Relaxed crystal structures

Ag3SI (R3), relaxed in r2SCAN+D4:
{"group": "R3", "cell": {"a": 6.882, "c": 8.468}, "sites": [["Ag", "9b", 0.205, 0.278, 0.2933], ["S", "3a", 0, 0, 0.5192], ["I", "3a", 0, 0, -0.0268]]}

BiSI (P3m1), relaxed in rev-vdW-DF2:
{"group": "P3m1", "cell": {"a": 4.154, "c": 6.565}, "sites": [["Bi", "1a", 0, 0, 0], ["S", "1c", "2/3", "1/3", 0.792], ["I", "1b", "1/3", "2/3", 0.3319]]}

Bi3SeS2I3 (P31m), relaxed in r2SCAN+D4:
{"group": "P31m", "cell": {"a": 7.23, "c": 6.743}, "sites": [["Bi", "3c", 0.3371, 0, 0], ["Se", "1a", 0, 0, 0.7784], ["S", "2b", "1/3", "2/3", 0.8021], ["I", "3c", 0.6682, 0, 0.32]]}

BiSCl (P3m1), relaxed in r2SCAN+D4:
{"group": "P3m1", "cell": {"a": 4.024, "c": 6.082}, "sites": [["Bi", "1a", 0, 0, 0], ["S", "1c", "2/3", "1/3", 0.768], ["Cl", "1b", "1/3", "2/3", 0.2913]]}

ScSI (P3m1), relaxed in r2SCAN+D4:
{"group": "P3m1", "cell": {"a": 3.895, "c": 6.424}, "sites": [["Sc", "1a", 0, 0, 0], ["S", "1c", "2/3", "1/3", 0.8268], ["I", "1b", "1/3", "2/3", 0.307]]}

Bi3SeS2I3 (P63cm), relaxed in r2SCAN+D4:
{"group": "P6_3cm", "cell": {"a": 7.224, "c": 13.602}, "sites": [["Bi", "6c", 0.3371, 0, 0], ["Se", "2a", 0, 0, 0.89], ["S", "4b", "1/3", "2/3", 0.9018], ["I", "6c", 0.6684, 0, 0.1587]]}

Bi5Se2S3I5 (Cm), relaxed in r2SCAN+D4:
{"group": "Cm", "cell": {"a": 7.239, "b": 20.897, "c": 6.748, "beta": 89.99}, "sites": [["Bi", "2a", 0.331, 0, 0], ["Bi", "4b", 0.3313, 0.2014, 0.0006], ["Bi", "4b", 0.3379, 0.4, -0.0004], ["S", "2a", 0.0023, 0, 0.8022], ["S", "4b", 0.0005, 0.2003, 0.8025], ["Se", "4b", -0.0004, 0.3997, 0.7788], ["I", "2a", 0.6698, 0, 0.3161], ["I", "4b", 0.6661, 0.199, 0.3195], ["I", "4b", 0.6669, 0.3991, 0.3214]]}

Bi5Se2S3I5 (Cm), relaxed in r2SCAN:
{"group": "Cm", "cell": {"a": 7.272, "b": 20.995, "c": 6.961, "beta": 89.98}, "sites": [["Bi", "2a", 0.331, 0, 0], ["Bi", "4b", 0.331, 0.2014, 0.0016], ["Bi", "4b", 0.3376, 0.4001, 0.0009], ["S", "2a", 0.0021, 0, 0.8104], ["S", "4b", 0.0003, 0.2002, 0.811], ["Se", "4b", -0.0005, 0.3996, 0.7866], ["I", "2a", 0.6689, 0, 0.3078], ["I", "4b", 0.6655, 0.1988, 0.311], ["I", "4b", 0.6672, 0.3992, 0.3124]]}

Bi5Se2S3I5 (Cm), relaxed in r2SCAN+D4:
{"group": "Cm", "cell": {"a": 15.128, "b": 4.171, "c": 16.749, "beta": 90.62}, "sites": [["Bi", "2a", 0, 0, 0], ["Bi", "2a", 0.5875, 0, 0.8215], ["Bi", "2a", 0.2128, 0, 0.6056], ["Bi", "2a", 0.7932, 0, 0.4185], ["Bi", "2a", 0.4076, 0, 0.1982], ["S", "2a", 0.6135, 0, 0.9823], ["S", "2a", 0.9752, 0, 0.8351], ["S", "2a", 0.0162, 0, 0.1699], ["Se", "2a", 0.8369, 0, 0.5834], ["Se", "2a", 0.1706, 0, 0.4395], ["I", "2a", 0.2535, 0, 0.7963], ["I", "2a", 0.5502, 0, 0.627], ["I", "2a", 0.4581, 0, 0.3809], ["I", "2a", 0.7423, 0, 0.2299], ["I", "2a", 0.3351, 0, 0.0224]]}

Bi5Se2S3I5 (Cm), relaxed in r2SCAN+D4:
{"group": "Cm", "cell": {"a": 14.552, "b": 4.12, "c": 16.578, "beta": 93.11}, "sites": [["Bi", "2a", 0, 0, 0], ["Bi", "2a", 0.6338, 0, 0.8275], ["Bi", "2a", 0.8609, 0, 0.6661], ["Bi", "2a", 0.4165, 0, 0.4611], ["Bi", "2a", 0.4848, 0, 0.2292], ["S", "2a", 0.6189, 0, 0.9876], ["S", "2a", 1.0148, 0, 0.8244], ["S", "2a", 0.0711, 0, 0.1574], ["Se", "2a", 0.4823, 0, 0.6216], ["Se", "2a", 0.7982, 0, 0.5066], ["I", "2a", 0.3069, 0, 0.8698], ["I", "2a", 0.1889, 0, 0.6547], ["I", "2a", 1.0798, 0, 0.4011], ["I", "2a", 0.8243, 0, 0.2909], ["I", "2a", 0.3516, 0, 0.0894]]}

BiSI (C2/m), relaxed in r2SCAN+D4:
{"group": "C2/m", "cell": {"a": 14.686, "b": 4.141, "c": 8.946, "beta": 135.11}, "sites": [["Bi", "4i", 0.3449, 0, -0.0389], ["S", "4i", 0.6724, 0, 0.7696], ["I", "4i", 0.0799, 0, 0.2982]]}
